Relaxed point defects in NH10HgC3I3 (P21/c)

Each is one defect in a periodic cell, named by the atoms that it adds and removes. Nearby atoms may have rearranged, and its site needn't be the most stable one. Unless it was free, the lattice is the bulk crystal's, which may come from another functional.

O in place of one N atom (C12H40Hg4I12N3O, charge +1), relaxed in r2SCAN+rVV10:
72
Lattice="-0.1115 0 8.6079 8.8067 0 -0.0465 0 15.4783 0" pbc="T T T"
I 4.229 11.413 0.129
H 7.373 7.52 0.249
H 6.388 9.016 0.188
H 2.637 1.628 0.472
C 7.151 8.466 0.742
H 8.054 9.068 0.838
H 1.127 2.309 1.172
I 7.161 0.621 1.422
C 2.151 2.002 1.369
H 5.5 6.529 1.397
H 3.534 15.214 1.396
H 4.587 8.062 1.556
Hg 6.694 3.391 1.658
H 8.509 14.139 1.784
H 2.735 2.781 1.862
C 5.337 7.414 2.013
I 8.756 5.119 2.118
N 6.615 8.175 2.105
I 0.057 12.541 2.179
O 2.053 0.849 2.294
H 5.934 10.157 2.275
C 3.311 0.084 2.403
Hg 2.874 10.866 2.491
H 7.297 7.567 2.591
H 4.087 0.746 2.796
I 1.54 8.54 2.816
C 6.456 9.43 2.897
H 5.032 7.123 3.019
H 3.1 14.73 3.073
H 7.446 9.799 3.164
H 0.579 1.772 3.402
C 1.509 1.25 3.613
H 5.888 9.21 3.8
I 4.828 3.596 3.919
H 2.241 1.896 4.102
H 1.346 0.327 4.166
H 6.604 14.177 4.5
H 7.542 0.221 4.567
H 2.606 6.248 4.589
I 4.041 12.186 4.62
C 7.36 14.74 5.049
H 8.282 14.161 5.123
H 1.207 5.424 5.342
C 2.168 5.904 5.526
H 3.474 8.265 5.564
I 7.058 7.141 5.682
H 5.699 1.168 5.782
H 4.806 15.094 5.909
Hg 6.7 4.432 5.987
H 2.845 5.216 6.035
H 1.224 7.677 5.994
C 5.554 0.261 6.372
N 1.954 7.079 6.419
N 6.844 14.993 6.424
I -0.067 2.697 6.527
I 0.082 10.299 6.513
C 3.192 7.896 6.551
H 6.114 13.027 6.583
H 7.532 0.115 6.913
Hg 1.888 12.243 6.858
H 3.98 7.255 6.953
H 2.991 8.733 7.222
C 6.71 13.716 7.182
I 1.749 14.923 7.242
H 7.705 13.303 7.348
H 5.259 0.516 7.39
H 0.576 6.013 7.616
C 1.451 6.647 7.756
H 6.219 13.921 8.132
I 4.718 4.022 8.185
H 2.246 6.084 8.25
H 1.194 7.535 8.335

O in place of one N atom (C12H40Hg4I12N3O, charge -1), loosely relaxed in r2SCAN+rVV10:
72
Lattice="-0.1115 0 8.6079 8.8067 0 -0.0465 0 15.4783 0" pbc="T T T"
H 1.202 2.834 0.308
H 7.375 7.943 0.304
H 2.838 2.115 0.418
H 6.32 9.391 0.379
I 3.903 11.305 0.397
C 7.104 8.825 0.884
C 1.952 2.414 0.993
H 7.973 9.457 1.056
H 4.133 14.571 1.104
H 5.562 6.731 1.337
I 7.336 0.744 1.448
H 1.529 1.54 1.492
H 4.55 8.191 1.632
H 2.236 3.165 1.733
Hg 6.716 3.358 1.73
H 3.997 0.614 2.042
C 5.337 7.545 2.027
I 8.493 5.398 2.107
I 8.402 12.576 2.051
C 3.893 14.997 2.081
N 6.557 8.38 2.199
O 2.571 14.617 2.399
H 7.278 7.776 2.637
H 5.664 10.239 2.563
Hg 1.984 11.409 2.658
H 4.596 14.602 2.828
I 1.548 8.57 2.885
H 5.045 7.143 2.997
C 6.306 9.54 3.099
H 7.257 10.013 3.343
H 2.184 0.818 3.586
C 2.159 15.191 3.627
I 4.578 3.709 3.79
H 1.134 14.863 3.814
H 5.814 9.183 4.001
H 2.805 14.845 4.447
H 7.372 15.334 4.486
H 2.493 6.349 4.63
H 6.354 13.866 4.654
I 3.819 11.819 4.808
C 7.152 14.461 5.101
H 8.047 13.852 5.229
H 1.15 5.464 5.406
H 5.647 1.085 5.637
C 2.096 5.979 5.573
H 3.329 8.39 5.632
I 8.601 2.638 5.849
Hg 6.515 4.387 5.803
I 6.992 7.144 5.763
H 4.646 15.116 5.989
H 2.81 5.314 6.06
H 1.116 7.729 6.061
C 5.461 0.273 6.341
N 6.693 14.917 6.447
N 1.86 7.141 6.477
C 3.081 7.984 6.612
I -0.049 10.345 6.615
H 7.449 0.019 6.853
H 5.765 13.074 6.859
H 3.891 7.35 6.98
Hg 1.817 12.299 7.052
H 5.231 0.674 7.33
H 2.873 8.796 7.31
C 6.472 13.747 7.345
I 1.497 14.959 7.34
H 7.427 13.248 7.508
H 0.491 6.058 7.665
C 1.375 6.675 7.81
I 4.785 4.271 8.158
H 2.171 6.09 8.274
H 6.074 14.104 8.294
H 1.137 7.545 8.422

O in place of one N atom (C12H40Hg4I12N3O, atomic moments summing to 0.7 μB), loosely relaxed in r2SCAN+rVV10:
72
Lattice="-0.1115 0 8.6079 8.8067 0 -0.0465 0 15.4783 0" pbc="T T T"
H 2.663 2.459 0.011
H 7.315 7.735 0.319
H 6.311 9.219 0.303
I 3.978 11.335 0.312
H 1.02 2.965 0.465
C 1.941 2.508 0.828
C 7.094 8.672 0.831
H 7.99 9.284 0.915
H 1.731 1.499 1.183
H 4.03 14.772 1.246
I 7.243 0.604 1.434
H 5.501 6.683 1.524
H 2.352 3.114 1.639
H 4.558 8.204 1.699
Hg 6.848 3.276 1.844
I 8.682 12.765 1.961
C 5.332 7.57 2.137
N 6.595 8.356 2.202
I 8.566 5.346 2.25
C 3.789 15.124 2.251
H 4.142 0.682 2.378
O 2.391 15.056 2.39
H 5.79 10.28 2.453
Hg 2.071 11.23 2.493
H 7.306 7.758 2.662
I 1.514 8.51 2.896
C 6.433 9.598 3.009
H 4.293 14.487 2.994
H 5.055 7.278 3.151
H 7.417 10.042 3.167
H 0.859 0.132 3.607
C 1.949 0.095 3.635
H 2.345 1.107 3.808
I 4.702 3.546 3.88
H 5.981 9.337 3.964
H 2.274 14.922 4.464
H 7.394 15.368 4.524
H 6.364 13.903 4.594
H 2.506 6.21 4.691
I 3.852 11.901 4.681
C 7.157 14.466 5.089
H 8.044 13.845 5.208
H 1.139 5.373 5.478
C 2.092 5.876 5.641
H 3.342 8.271 5.619
H 5.637 1.075 5.681
I 7.009 7.123 5.742
I 8.657 2.501 5.851
Hg 6.686 4.382 5.865
H 4.633 15.086 5.925
H 1.115 7.64 6.082
H 2.789 5.212 6.154
C 5.432 0.228 6.337
N 6.662 14.87 6.438
N 1.862 7.065 6.512
C 3.086 7.909 6.616
I -0.05 10.341 6.562
H 5.756 13 6.749
Hg 1.893 12.218 6.87
H 7.402 15.442 6.88
H 3.892 7.291 7.016
H 5.166 0.577 7.335
H 2.877 8.752 7.277
C 6.433 13.665 7.287
I 1.504 14.871 7.447
H 7.388 13.172 7.465
H 0.495 6.024 7.741
C 1.382 6.644 7.861
I 5.003 4.189 8.231
H 5.987 13.979 8.229
H 2.178 6.073 8.342
H 1.148 7.536 8.444

O in place of one N atom (C12H40Hg4I12N3O, charge +1), loosely relaxed in HSE06:
72
Lattice="-0.1115 0 8.6079 8.8067 0 -0.0465 0 15.4783 0" pbc="T T T"
I 4.174 11.437 0.135
H 7.293 7.637 0.217
H 6.243 9.086 0.24
H 2.623 1.628 0.429
C 7.043 8.55 0.751
H 7.924 9.183 0.831
H 1.103 2.291 1.111
C 2.134 2.022 1.314
H 5.51 6.531 1.409
H 3.479 15.196 1.393
I 7.184 0.644 1.476
H 4.536 8.01 1.648
H 2.692 2.85 1.75
Hg 6.714 3.399 1.687
H 8.512 14.063 1.776
I 8.755 5.158 2.086
C 5.335 7.391 2.053
N 6.571 8.202 2.112
I 8.764 12.47 2.136
O 2.087 0.928 2.287
H 5.813 10.134 2.345
C 3.328 0.163 2.374
Hg 2.789 10.913 2.46
H 4.138 0.841 2.642
H 7.296 7.619 2.557
I 1.487 8.577 2.766
C 6.381 9.417 2.935
H 5.084 7.063 3.061
H 3.173 14.876 3.131
H 7.357 9.825 3.182
H 0.63 1.867 3.39
C 1.569 1.361 3.59
H 5.85 9.159 3.848
I 4.856 3.605 3.918
H 2.301 2.028 4.044
H 1.419 0.464 4.185
H 7.488 0.047 4.533
H 2.556 6.249 4.559
I 3.991 12.19 4.583
H 6.488 14.047 4.568
H 8.182 13.993 5.127
C 7.283 14.6 5.068
H 1.193 5.433 5.378
C 2.167 5.899 5.513
H 3.469 8.257 5.496
I 7.129 7.102 5.712
H 5.761 1.133 5.78
Hg 6.731 4.421 6.009
H 2.86 5.195 5.972
H 1.274 7.667 6.046
H 4.794 15.121 5.99
C 5.592 0.257 6.405
N 2.017 7.059 6.42
N 6.834 14.93 6.439
I -0.061 2.651 6.491
C 3.259 7.857 6.488
I 0.095 10.282 6.51
H 6.015 13.019 6.724
H 4.069 7.205 6.813
Hg 1.901 12.217 6.801
H 7.567 0.034 6.872
H 3.122 8.675 7.192
I 1.716 14.883 7.177
C 6.678 13.703 7.252
H 5.344 0.563 7.419
H 7.651 13.234 7.382
H 0.708 6 7.685
C 1.592 6.624 7.774
I 4.775 4.032 8.196
H 2.403 6.047 8.22
H 6.262 13.97 8.221
H 1.373 7.502 8.377

O in place of one N atom (C12H40Hg4I12N3O, charge -1), loosely relaxed in HSE06:
72
Lattice="-0.1115 0 8.6079 8.8067 0 -0.0465 0 15.4783 0" pbc="T T T"
H 1.248 2.906 0.265
H 7.311 8.009 0.295
H 2.815 2.075 0.351
H 6.273 9.459 0.439
I 3.875 11.336 0.396
C 1.973 2.443 0.934
C 7.059 8.871 0.91
H 7.937 9.49 1.074
H 4.166 14.572 1.084
H 1.491 1.613 1.444
H 5.53 6.788 1.359
I 7.326 0.727 1.481
H 2.32 3.175 1.663
H 4.535 8.242 1.697
Hg 6.739 3.344 1.771
H 4.073 0.609 2.009
I 8.491 5.384 2.12
C 5.329 7.593 2.063
I 8.445 12.604 2.119
C 3.94 15.002 2.057
N 6.559 8.399 2.222
O 2.619 14.649 2.372
H 7.284 7.781 2.624
H 5.694 10.265 2.624
Hg 1.989 11.346 2.635
H 4.646 14.604 2.799
I 1.563 8.545 2.86
H 5.053 7.175 3.03
C 6.331 9.544 3.134
H 7.287 10.004 3.375
H 2.266 0.869 3.517
C 2.205 15.253 3.572
H 1.171 14.956 3.749
I 4.625 3.626 3.821
H 5.847 9.183 4.036
H 2.824 14.91 4.41
H 7.262 15.303 4.498
H 2.448 6.306 4.602
H 6.199 13.874 4.694
I 3.796 11.849 4.778
C 7.031 14.438 5.115
H 7.902 13.794 5.198
H 1.154 5.422 5.447
H 3.288 8.355 5.53
C 2.099 5.949 5.567
H 5.588 1.096 5.741
I 8.594 2.594 5.83
Hg 6.519 4.366 5.845
I 7.021 7.112 5.812
H 2.84 5.296 6.024
H 1.119 7.675 6.074
H 4.589 15.135 6.071
C 5.421 0.265 6.424
N 1.888 7.109 6.466
C 3.087 7.975 6.53
N 6.631 14.89 6.469
I -0.055 10.358 6.621
H 7.407 15.455 6.849
H 3.931 7.384 6.885
H 5.71 13.065 6.887
Hg 1.825 12.286 7.012
H 2.885 8.807 7.203
I 1.466 14.927 7.303
H 5.214 0.634 7.426
C 6.434 13.724 7.36
H 7.383 13.207 7.482
H 0.56 6.06 7.72
C 1.464 6.658 7.814
I 4.828 4.217 8.175
H 2.263 6.056 8.246
H 6.069 14.066 8.324
H 1.275 7.53 8.436

O in place of one N atom (C12H40Hg4I12N3O, atomic moments summing to 0.7 μB), loosely relaxed in HSE06:
72
Lattice="-0.1115 0 8.6079 8.8067 0 -0.0465 0 15.4783 0" pbc="T T T"
H 1.731 3.233 0.022
H 7.141 7.68 0.248
H 6.196 9.191 0.292
I 4.063 11.29 0.308
H 2.835 1.953 0.545
C 6.964 8.603 0.793
C 2.017 2.599 0.859
H 7.887 9.174 0.868
H 3.566 14.316 1.118
H 1.163 1.994 1.157
H 5.296 6.692 1.427
I 7.204 0.693 1.581
H 2.341 3.218 1.694
H 4.427 8.225 1.741
Hg 6.697 3.362 1.836
H 4.124 0.32 1.942
C 5.197 7.542 2.102
C 3.557 14.868 2.055
I 8.555 5.325 2.18
N 6.486 8.269 2.157
I 0.466 13.09 2.309
O 2.212 15.184 2.34
H 5.822 10.233 2.496
H 7.179 7.621 2.569
Hg 2.421 11.09 2.616
I 1.442 8.553 2.853
H 4.014 14.279 2.856
C 6.401 9.472 3.016
H 4.954 7.19 3.103
H 7.411 9.826 3.212
H 2.605 1.368 3.475
C 2.084 0.408 3.565
H 1.027 0.59 3.739
I 4.655 3.64 3.894
H 5.919 9.204 3.953
H 2.515 15.314 4.391
H 7.277 15.358 4.55
H 2.483 6.257 4.623
I 4.029 11.816 4.849
H 6.422 13.798 4.757
C 7.163 14.477 5.178
H 8.122 13.974 5.291
H 1.137 5.393 5.414
C 2.092 5.891 5.57
H 3.329 8.302 5.614
H 5.533 0.985 5.719
I 7.039 7.115 5.755
I 8.596 2.558 5.946
Hg 6.589 4.383 5.924
H 2.804 5.21 6.034
H 1.136 7.627 6.078
H 4.635 14.968 6.111
C 5.42 0.173 6.435
N 1.886 7.043 6.479
N 6.69 14.893 6.518
C 3.107 7.873 6.589
I 0.023 10.343 6.642
H 7.408 0.044 6.909
H 3.931 7.235 6.91
Hg 1.913 12.243 6.929
H 5.878 13.01 6.925
H 2.928 8.67 7.307
I 1.598 14.897 7.303
H 5.186 0.571 7.421
C 6.553 13.717 7.406
H 7.531 13.26 7.548
H 0.536 5.98 7.699
C 1.422 6.598 7.816
I 4.871 4.197 8.232
H 2.222 6.027 8.287
H 1.18 7.477 8.411
H 6.142 14.041 8.358

One I vacancy (C12H40Hg4I11N4, net moment 1 μB), relaxed in r2SCAN+rVV10:
71
Lattice="-0.1115 0 8.6079 8.6952 0 8.5614 8.6952 15.4783 8.5614" pbc="T T T"
H 1.302 0.019 1.8
N 1.985 0.642 2.255
C 1.475 0.962 3.618
H 2.224 1.568 4.124
H 1.316 0.031 4.159
H 5.72 0.935 5.746
C 5.555 0.091 6.414
H 5.265 0.447 7.4
H 7.65 13.175 7.582
I 4.6 4.088 8.152
H 7.539 8.125 8.627
H 6.368 9.464 8.686
H 2.418 1.618 9.075
C 7.178 8.965 9.216
H 7.984 9.663 9.428
H 5.843 6.732 9.574
H 9.795 2.294 9.854
H 4.672 8.055 9.882
C 1.984 1.878 10.037
I 6.969 0.644 10.152
Hg 6.52 3.362 10.166
C 5.518 7.494 10.277
N 6.639 8.449 10.505
H 2.619 2.583 10.569
I 8.499 5.183 10.615
I 9.003 12.749 10.773
H 7.398 7.929 10.971
I 10.478 8.546 11.146
H 5.251 7.037 11.229
H 3.905 0.583 11.387
C 6.218 9.571 11.39
H 7.084 10.195 11.606
H 9.24 1.515 12.084
H 5.807 9.162 12.308
Hg 10.418 11.039 12.448
I 4.618 3.602 12.48
H 11.064 6.19 13.016
I 12.872 11.756 13.513
H 9.725 5.39 13.883
H 12.052 8.191 13.905
H 8.149 13.839 13.94
C 10.69 5.881 13.988
I 6.814 7.117 14.249
H 9.789 7.682 14.413
Hg 6.473 4.396 14.524
H 11.399 5.22 14.483
H 13.49 14.899 14.575
N 10.518 7.091 14.841
C 11.775 7.887 14.912
I 8.824 10.489 14.861
I 8.465 2.632 15.122
H 12.55 7.254 15.342
H 11.597 8.765 15.531
H 14.714 12.902 15.463
I 10.439 14.806 15.844
C 15.362 13.61 15.976
H 9.143 6.122 16.112
C 10.048 6.717 16.203
Hg 10.878 12.044 16.519
H 10.832 6.133 16.683
H 9.856 7.627 16.769
H 14.922 13.926 16.918
H 12.166 15.118 18.495
H 14.154 10.148 19.428
C 11.865 15.393 19.503
H 11.73 14.502 20.115
H 16.12 15.313 21.79
H 15.171 13.803 21.876
C 15.93 14.411 22.367
N 15.411 14.804 23.708
H 16.109 15.427 24.141

Au in place of one Hg atom (AuC12H40Hg3I12N4, charge -1), loosely relaxed in r2SCAN+rVV10:
72
Lattice="-0.1115 0 8.6079 8.8067 0 -0.0465 0 15.4783 0" pbc="T T T"
H 7.65 8.051 0.232
H 6.633 9.524 0.289
I 4.053 11.313 0.322
H 2.483 1.448 0.37
C 7.42 8.958 0.79
H 8.31 9.575 0.912
H 1.039 2.116 1.18
H 3.502 14.915 1.203
C 2.037 1.703 1.329
I 6.958 0.622 1.439
H 5.826 6.926 1.389
H 4.888 8.443 1.616
Hg 6.537 3.353 1.657
H 1.233 15.301 1.717
H 2.667 2.41 1.87
C 5.653 7.787 2.036
I 8.54 5.139 2.061
N 6.92 8.567 2.142
I 0.059 12.923 2.09
N 1.926 0.467 2.152
Au 1.684 10.879 2.151
C 3.216 15.2 2.216
H 6.102 10.472 2.471
H 7.644 7.968 2.575
H 3.967 0.38 2.656
I 1.786 8.327 2.834
H 3.076 14.307 2.827
H 5.361 7.457 3.032
C 6.748 9.773 3.003
H 7.729 10.216 3.174
H 0.51 1.357 3.44
C 1.434 0.785 3.523
I 4.567 3.599 3.932
H 6.289 9.474 3.944
H 2.199 1.375 4.029
H 1.264 15.33 4.058
I 4.046 11.958 4.486
H 7.523 15.269 4.522
H 6.526 13.78 4.559
H 2.463 6.246 4.692
C 7.299 14.355 5.071
H 8.195 13.75 5.194
H 1.005 5.589 5.486
H 3.447 8.307 5.523
C 2.001 6.003 5.646
H 5.694 0.897 5.666
I 6.926 7.134 5.797
H 4.756 14.854 5.862
Hg 6.447 4.427 5.985
H 1.195 7.879 5.994
H 2.62 5.302 6.206
C 5.512 0.029 6.301
I 8.481 2.631 6.377
I 0.089 10.429 6.444
N 6.777 14.727 6.419
N 1.878 7.25 6.455
C 3.173 7.988 6.529
Hg 2.321 12.076 6.692
H 5.963 12.812 6.703
H 3.925 7.312 6.938
H 7.487 15.325 6.875
I 1.612 14.802 7.127
H 3.045 8.854 7.18
H 5.207 0.35 7.297
C 6.592 13.507 7.261
H 7.57 13.07 7.455
H 0.453 6.364 7.733
C 1.371 6.944 7.822
I 4.491 4.155 8.235
H 6.113 13.791 8.196
H 2.134 6.366 8.345
H 1.189 7.881 8.346

Au in place of one Hg atom (AuC12H40Hg3I12N4, charge +3), loosely relaxed in r2SCAN+rVV10:
72
Lattice="-0.1115 0 8.6079 8.8067 0 -0.0465 0 15.4783 0" pbc="T T T"
H 5.499 0.319 -0.001
H 2.565 5.996 0.005
H 2.742 0.765 0.25
H 8.058 7.443 0.252
C 7.872 8.511 0.37
H 0.003 9.071 0.431
I 2.642 10.758 0.775
H 5.243 8.245 0.953
H 6.102 10.463 1.121
C 2.746 1.22 1.238
H 1.97 1.983 1.306
H 3.476 14.054 1.255
H 3.722 1.658 1.459
H 6.187 6.851 1.581
C 5.924 7.9 1.734
N 7.16 8.726 1.66
H 7.75 10.749 1.756
C 6.835 10.168 1.874
H 1.581 15.193 2.015
Hg 7.883 2.577 2.099
N 2.488 0.158 2.25
C 3.548 14.584 2.205
I 7.637 15.424 2.175
I 0.465 4.835 2.343
H 4.517 15.078 2.3
H 7.775 8.426 2.433
H 5.466 8.045 2.711
H 6.427 10.289 2.88
I 5.12 3.821 2.979
H 3.388 13.882 3.023
I 2.476 7.729 3.099
Au 1.931 10.297 3.302
I 0.652 12.614 3.386
C 2.342 0.748 3.61
H 1.555 1.504 3.587
H 3.293 1.214 3.869
H 2.079 15.433 4.312
H 5.42 0.43 4.419
Hg 6.828 5.415 4.353
H 3.013 5.103 5.069
I 7.6 7.797 5.214
H 6.166 14.537 5.288
H 4.388 14.678 5.25
C 5.328 15.234 5.271
H 4.396 2.247 5.684
H 4.418 7.007 5.659
H 1.454 4.86 5.919
H 2.095 7.136 5.914
C 2.505 5.131 6.034
I 1.889 10.143 5.964
Hg 8.402 12.024 6.115
N 5.357 0.565 6.52
H 3.313 1.078 6.518
H 6.262 1.064 6.54
C 4.278 1.591 6.548
I 5.848 11.418 6.464
N 2.587 6.516 6.58
H 2.994 4.463 6.746
C 3.999 6.988 6.665
I 0.031 1.218 6.94
I 7.436 3.811 6.916
H 4.012 7.995 7.086
H 4.552 6.296 7.305
I 1.248 14.05 7.412
H 4.381 2.171 7.466
H 6.166 14.484 7.684
H 4.388 14.601 7.7
C 5.32 15.168 7.721
H 0.882 6.25 7.792
C 1.904 6.615 7.901
H 1.92 7.657 8.226
H 7.113 8.876 8.177

B in place of one C atom (BC11H40Hg4I12N4, charge -1), loosely relaxed in r2SCAN+rVV10:
72
Lattice="-0.1115 0 8.6079 8.8067 0 -0.0465 0 15.4783 0" pbc="T T T"
H 7.307 7.671 0.18
H 6.274 9.129 0.167
H 2.515 1.583 0.361
I 4.101 11.68 0.528
C 7.069 8.602 0.696
H 7.958 9.225 0.782
H 1.076 2.298 1.142
H 3.48 15.045 1.248
C 2.063 1.867 1.309
I 7.065 0.561 1.448
H 5.472 6.596 1.424
H 4.554 8.126 1.502
H 1.212 0.03 1.713
Hg 6.582 3.309 1.658
H 2.699 2.572 1.845
I 8.63 5.097 1.967
C 5.3 7.505 2.001
N 6.575 8.275 2.068
N 1.915 0.649 2.156
I 0.091 12.854 2.226
C 3.193 15.366 2.249
H 5.814 10.215 2.327
H 7.282 7.676 2.529
H 3.95 0.551 2.672
Hg 2.123 11.029 2.72
I 1.528 8.4 2.779
C 6.42 9.509 2.894
H 3.039 14.497 2.89
H 4.985 7.268 3.018
H 7.409 9.926 3.085
H 0.504 1.602 3.404
C 1.41 1.008 3.512
H 5.926 9.25 3.829
I 4.72 3.511 3.92
H 2.182 1.592 4.016
H 1.208 0.091 4.065
H 7.492 15.417 4.542
H 6.504 13.924 4.567
H 2.826 6.245 4.678
I 4.016 11.968 4.698
C 7.276 14.496 5.083
H 8.176 13.893 5.196
H 1.326 5.535 5.349
I 7.23 7.098 5.534
H 3.953 8.235 5.542
C 2.299 5.971 5.59
H 5.64 1 5.703
H 1.491 7.809 5.937
H 4.729 14.943 5.916
Hg 6.589 4.492 6.021
H 2.898 5.251 6.149
C 5.484 0.128 6.341
I 8.554 2.605 6.398
N 2.133 7.178 6.43
I 0.004 10.449 6.45
N 6.764 14.849 6.438
B 3.518 7.973 6.648
H 5.997 12.915 6.729
H 7.464 15.469 6.884
Hg 2.129 12.03 7.024
I 1.635 14.821 7.148
H 5.191 0.446 7.342
H 4.248 7.214 7.263
H 3.252 8.972 7.292
C 6.616 13.626 7.277
H 7.605 13.206 7.458
H 0.607 6.223 7.561
C 1.507 6.821 7.722
I 4.634 3.95 8.16
H 6.141 13.899 8.216
H 2.232 6.25 8.304
H 1.26 7.737 8.258

B in place of one C atom (BC11H40Hg4I12N4, charge +1), relaxed in r2SCAN+rVV10:
72
Lattice="-0.1115 0 8.6079 8.8067 0 -0.0465 0 15.4783 0" pbc="T T T"
H 7.522 7.903 0.268
H 6.481 9.358 0.386
H 1.259 1.845 0.566
H 3.266 1.347 0.701
I 4.17 11.534 0.724
B 2.115 1.05 0.81
C 7.272 8.78 0.867
H 8.15 9.405 1.024
I 6.917 0.501 1.399
H 5.741 6.671 1.36
Hg 7.01 3.196 1.527
H 4.743 8.142 1.648
H 3.254 14.209 1.786
I 8.731 5.172 2.034
C 5.532 7.498 2.041
H 1.039 15.107 2.011
N 1.843 0.265 2.136
I 8.732 12.651 2.141
N 6.765 8.321 2.194
H 7.494 7.716 2.61
H 5.875 10.178 2.609
C 3 14.919 2.573
H 3.847 0.107 2.748
I 1.683 8.37 2.939
H 0.53 1.706 2.96
H 5.249 7.111 3.021
C 6.543 9.477 3.109
C 1.473 1.226 3.217
Hg 1.934 11.104 3.163
H 2.258 1.978 3.309
H 7.503 9.95 3.312
H 2.74 14.381 3.487
I 4.723 3.514 3.689
H 6.093 9.115 4.031
H 1.38 0.676 4.158
H 6.687 14.121 4.555
H 7.624 0.159 4.687
H 2.958 6.365 4.794
I 3.907 11.867 4.985
C 7.38 14.692 5.174
H 1.39 5.693 5.312
H 8.279 14.103 5.361
H 5.646 1.139 5.666
C 2.355 6.07 5.651
H 3.668 8.46 5.719
H 4.737 15.074 5.744
I 7.246 7.035 5.797
Hg 5.842 4.716 5.871
H 1.427 7.864 6.044
I -0.064 2.992 6.24
C 5.434 0.253 6.266
H 2.864 5.317 6.254
N 2.122 7.264 6.518
I -0.028 10.566 6.528
N 6.705 14.975 6.475
H 5.997 12.998 6.568
C 3.364 8.069 6.69
H 0.555 1.535 6.771
H 7.326 0.083 7.054
H 4.136 7.415 7.101
H 5.035 0.537 7.241
C 6.477 13.711 7.237
H 3.159 8.889 7.381
Hg 2.108 11.865 7.498
H 7.441 13.328 7.571
I 1.666 15.007 7.561
H 0.7 6.216 7.683
C 1.564 6.859 7.844
H 5.835 13.925 8.089
I 4.638 3.991 8.267
H 2.343 6.314 8.381
H 1.278 7.757 8.392

B in place of one C atom (BC11H40Hg4I12N4, atomic moments summing to 0.7 μB), loosely relaxed in r2SCAN+rVV10:
72
Lattice="-0.1115 0 8.6079 8.8067 0 -0.0465 0 15.4783 0" pbc="T T T"
H 6.265 9.102 0.191
H 7.301 7.643 0.254
H 2.568 1.615 0.37
I 3.976 11.453 0.354
C 7.051 8.584 0.743
H 7.936 9.212 0.833
H 1.125 2.32 1.155
H 3.516 15.055 1.222
C 2.109 1.883 1.32
I 7.103 0.577 1.395
H 5.45 6.585 1.463
H 4.517 8.112 1.524
H 1.248 0.045 1.688
Hg 6.674 3.295 1.701
H 2.745 2.575 1.872
C 5.263 7.498 2.032
N 1.953 0.65 2.145
I 8.629 5.166 2.113
N 6.53 8.281 2.109
I 0.008 12.867 2.158
C 3.227 15.359 2.228
H 5.753 10.219 2.317
H 7.235 7.693 2.584
Hg 2.056 11.069 2.571
H 3.986 0.531 2.665
I 1.475 8.415 2.899
C 6.356 9.531 2.908
H 3.065 14.481 2.855
H 4.937 7.261 3.045
H 7.339 9.96 3.106
H 0.539 1.584 3.405
C 1.445 0.987 3.506
H 5.847 9.289 3.839
H 1.239 0.06 4.042
H 2.216 1.56 4.022
I 4.757 3.5 3.951
I 3.93 11.996 4.6
H 6.468 13.937 4.552
H 7.456 15.431 4.558
H 2.887 6.222 4.659
C 7.238 14.5 5.081
H 8.139 13.896 5.185
H 1.342 5.623 5.331
H 4.068 8.296 5.531
C 2.343 5.99 5.573
H 5.609 0.998 5.729
I 6.895 7.089 5.699
H 1.664 7.887 5.9
H 4.689 14.946 5.909
Hg 6.573 4.358 6.048
H 2.885 5.233 6.14
C 5.445 0.117 6.352
I 8.66 2.618 6.411
N 2.252 7.214 6.41
N 6.719 14.827 6.441
I -0.059 10.349 6.457
B 3.665 7.915 6.621
H 5.943 12.89 6.687
Hg 2.019 12.095 6.821
H 7.42 15.428 6.909
I 1.591 14.832 7.164
H 4.362 7.143 7.267
H 3.547 8.919 7.327
C 6.558 13.588 7.256
H 5.148 0.417 7.358
H 7.544 13.162 7.442
H 0.645 6.371 7.518
C 1.579 6.907 7.7
I 4.68 4.028 8.235
H 1.384 7.839 8.23
H 6.074 13.844 8.196
H 2.25 6.281 8.292
